Relaxed point defects in VK3O8 (I-42m)

Each is one defect in a periodic cell, named by the atoms that it adds and removes. Nearby atoms may have rearranged, and its site needn't be the most stable one. Unless it was free, the lattice is the bulk crystal's, which may come from another functional.

One interstitial V atom (K12O32V5, charge +3), loosely relaxed in r2SCAN:
49
Lattice="-6.7027 6.7027 0 6.7027 6.7027 0 0 6.7027 -7.5924" pbc="T T T"
O -1.32 12.036 -7.571
V 0.085 13.377 -7.588
O 1.44 8.189 -7.513
K -3.324 10.023 -7.481
O 1.456 14.762 -7.453
K 3.419 10.263 -7.257
O 0.984 7.631 -6.252
O 6.011 12.448 -6.306
O -0.852 12.426 -6.244
K 3.493 13.42 -6.157
O 0.982 14.257 -6.175
K -3.211 13.523 -6.079
K -0.246 9.944 -5.911
K 0.327 16.737 -5.661
O -4.058 11.238 -5.292
O -2.658 9.087 -5.204
O 4.491 9.24 -5.078
O 2.179 10.809 -4.642
O -4.333 11.947 -4.078
K -0.514 13.517 -3.981
O -2.045 8.77 -3.944
V -3.394 10.203 -3.873
O 2.18 13.558 -3.881
K 0.008 6.755 -3.767
O 5.148 9.199 -3.778
O 0.938 11.039 -3.847
O 2.425 8.223 -3.6
V 3.452 9.734 -3.557
O 4.193 11.723 -3.471
O -4.735 9.409 -3.329
O -1.849 11.349 -3.198
V 2.271 12.117 -3.19
O 2.403 8.908 -2.318
O -2.624 10.682 -2.173
O 3.753 11.141 -2.216
K 3.476 6.482 -1.772
K 0.038 3.452 -1.681
K -3.285 7.862 -1.705
K -0.08 10.059 -1.565
O 1.394 12.639 -1.594
O 5.924 7.624 -1.457
O 1.01 5.815 -1.402
O -0.803 7.618 -1.356
O 1.53 12.071 -0.271
O 5.415 8.029 -0.157
O 1.446 5.302 -0.1
V -6.557 6.745 -0.06
O -1.25 8.112 -0.048
O -1.178 12.053 -0.023

O in place of one K atom (K11O33V4, charge +3, atomic moments summing to 1.7 μB), loosely relaxed in r2SCAN:
48
Lattice="-6.7027 6.7027 0 6.7027 6.7027 0 0 6.7027 -7.5924" pbc="T T T"
V 6.561 13.407 -7.585
O 1.259 8.183 -7.503
O 1.266 14.859 -7.469
K 3.26 10.11 -7.429
O 5.239 12.089 -7.386
O -5.381 12.163 -7.425
O -0.885 12.306 -6.442
O 0.814 7.866 -6.265
O 0.796 14.383 -6.171
O 5.66 12.641 -6.103
K -0.02 16.868 -5.789
K 3.275 13.658 -5.738
O -1.419 9.436 -5.562
K -3.392 13.314 -5.594
O -0.149 9.438 -5.531
O 4.282 9.06 -5.251
O -4.079 10.71 -5.292
O 2.518 11.13 -4.97
O -2.023 8.918 -4.324
O -4.681 11.285 -4.102
O 4.746 8.624 -3.942
K -0.043 6.768 -3.793
V 3.423 9.915 -3.781
O 4.816 11.346 -3.78
K 0.009 13.331 -3.846
O 2.062 8.635 -3.676
O 2.016 11.389 -3.734
O -4.642 8.605 -3.562
V -3.396 10.08 -3.606
O -2.066 11.483 -3.545
O 4.304 11 -2.521
O 2.502 9.066 -2.356
O -4.172 9.097 -2.272
O -2.487 10.939 -2.265
K 0.023 10.065 -2.225
K -0.006 3.234 -1.797
K -3.404 6.658 -1.758
K 3.317 6.666 -1.818
O 5.749 7.472 -1.502
O -0.981 7.708 -1.466
O 0.83 5.766 -1.347
O 0.906 12.431 -1.198
O 5.281 8.088 -0.269
O -1.455 5.366 -0.061
O 1.375 5.447 -0.089
V -0.041 6.841 -0.06
O -1.441 8.079 -0.134
K 3.31 10.087 -0.097

O in place of one K atom (K11O33V4, charge +2, atomic moments summing to 2.5 μB), loosely relaxed in r2SCAN:
48
Lattice="-6.7027 6.7027 0 6.7027 6.7027 0 0 6.7027 -7.5924" pbc="T T T"
O -1.433 12.044 -7.577
O 1.335 14.815 -7.498
K 3.248 10.052 -7.443
O 5.275 12.034 -7.438
O -0.916 12.441 -6.379
O 0.962 7.599 -6.328
O 0.883 14.323 -6.2
O 5.736 12.544 -6.15
K -0.011 16.793 -5.769
K 3.344 13.538 -5.708
K -3.357 13.343 -5.569
O -1.477 9.619 -5.524
O -0.231 9.752 -5.307
O -4.129 10.764 -5.293
O 4.271 9.11 -5.226
O 2.381 11.003 -5.01
O -2.17 8.975 -4.313
O -4.741 11.358 -4.115
K -0.025 6.81 -3.869
O 4.775 8.697 -3.923
O 2 11.463 -3.786
K -0.037 13.38 -3.838
O 2.062 8.665 -3.67
V 3.45 9.991 -3.745
O 4.723 11.431 -3.744
O -4.753 8.653 -3.591
V -3.49 10.126 -3.587
O -2.126 11.512 -3.507
O 2.491 9.142 -2.368
O 4.357 10.972 -2.415
O -4.244 9.088 -2.294
K -0.039 10.033 -2.248
O -2.57 10.955 -2.24
K -3.383 6.642 -1.773
K 3.345 6.73 -1.776
K 0.019 3.31 -1.562
O 0.884 5.847 -1.485
O 5.804 7.528 -1.468
O -0.959 7.674 -1.446
O 0.886 12.366 -1.349
O 1.352 5.397 -0.179
O 5.339 8.032 -0.179
V 0.028 6.793 -0.1
O -1.408 8.058 -0.112
K 3.337 10.043 -0.076
O -5.3 7.99 -0.005
O 1.307 11.945 -0.037
V -0.063 13.336 -0.029

O in place of one V atom (K12O33V3, charge -3), loosely relaxed in r2SCAN:
48
Lattice="-6.7027 6.7027 0 6.7027 6.7027 0 0 6.7027 -7.5924" pbc="T T T"
O 5.009 14.769 -7.582
K 3.345 10.028 -7.494
O -1.405 14.793 -7.55
O 0.123 6.904 -7.377
O -5.236 11.925 -7.358
O 1.357 14.838 -7.3
O 5.308 11.556 -6.569
O 1.553 8.433 -6.532
O -0.881 12.325 -6.41
O 0.898 14.13 -6.095
K -3.318 13.243 -5.977
K 3.418 13.279 -6.014
K -0.063 16.444 -5.36
K -0.082 10.071 -5.334
O -2.599 9.039 -5.21
O 4.111 8.963 -5.152
O 2.378 10.977 -5.181
O -4.379 10.857 -5.128
K 0.081 6.561 -4.745
O -1.945 8.629 -3.961
O -2.005 11.467 -4.004
O 4.774 11.345 -3.888
O 1.99 11.482 -3.859
O 4.61 8.565 -3.832
V 3.29 10.017 -3.806
V -3.319 10.052 -3.79
O -4.744 11.43 -3.828
O 1.867 8.711 -3.665
O -4.739 8.67 -3.448
O -2.209 11.056 -2.607
O 4.352 10.931 -2.539
K -0.006 13.298 -2.532
K -3.048 6.729 -2.351
O 2.303 9.22 -2.365
O -4.087 9.22 -2.254
K 3.399 6.759 -1.976
K 0.173 3.603 -1.911
O 0.928 6.088 -1.562
O -0.89 7.839 -1.309
O 5.231 8.496 -1.283
K 0.016 10.301 -1.184
O 1.972 12.118 -1.057
O 4.865 5.302 -0.251
O 1.428 5.436 -0.339
O -1.332 5.35 -0.186
O 1.002 1.139 -0.12
K -3.291 3.408 -0.058
V 0.017 6.75 -0.045

O in place of one V atom (K12O33V3, charge -2, atomic moments summing to 0.9 μB), loosely relaxed in r2SCAN:
48
Lattice="-6.7027 6.7027 0 6.7027 6.7027 0 0 6.7027 -7.5924" pbc="T T T"
K 3.307 10.044 -7.56
O -1.398 14.805 -7.572
O -5.21 11.78 -7.397
O 0.052 7.007 -7.307
O 1.344 14.809 -7.306
O 5.43 11.615 -6.587
O 1.517 8.49 -6.458
O -0.913 12.356 -6.355
O 0.877 14.131 -6.087
K 3.407 13.337 -5.906
K -3.312 13.318 -5.76
K 0.045 16.476 -5.356
O -2.505 9.089 -5.241
O 4.178 9.067 -5.205
K -0.062 10.16 -5.195
O -4.288 10.902 -5.163
O 2.421 11.01 -5.165
K 0.07 6.653 -4.575
O -1.928 8.553 -4
O 4.66 8.593 -3.9
O -4.746 11.477 -3.89
V -3.331 10.011 -3.784
V 3.334 10.038 -3.813
O 4.806 11.378 -3.833
O 2.018 11.501 -3.842
O 1.915 8.714 -3.684
O -1.914 11.489 -3.73
O -4.79 8.606 -3.534
K 0.031 13.397 -2.822
O 4.346 10.948 -2.505
O 2.387 9.187 -2.379
O -2.334 10.9 -2.444
K -3.079 6.756 -2.324
O -4.19 9.14 -2.299
K 3.355 6.65 -2.171
K 0.169 3.622 -2.004
O 0.91 6.059 -1.521
O 5.218 8.467 -1.359
K 0.017 10.17 -1.424
O -0.892 7.77 -1.316
O 1.788 12.122 -1.066
O 1.396 5.409 -0.294
O 4.966 5.318 -0.197
O 4.799 7.854 -0.246
O -1.371 5.363 -0.126
O 0.957 1.2 -0.035
K -3.237 3.37 -0.037
V -0.001 6.733 -0.017
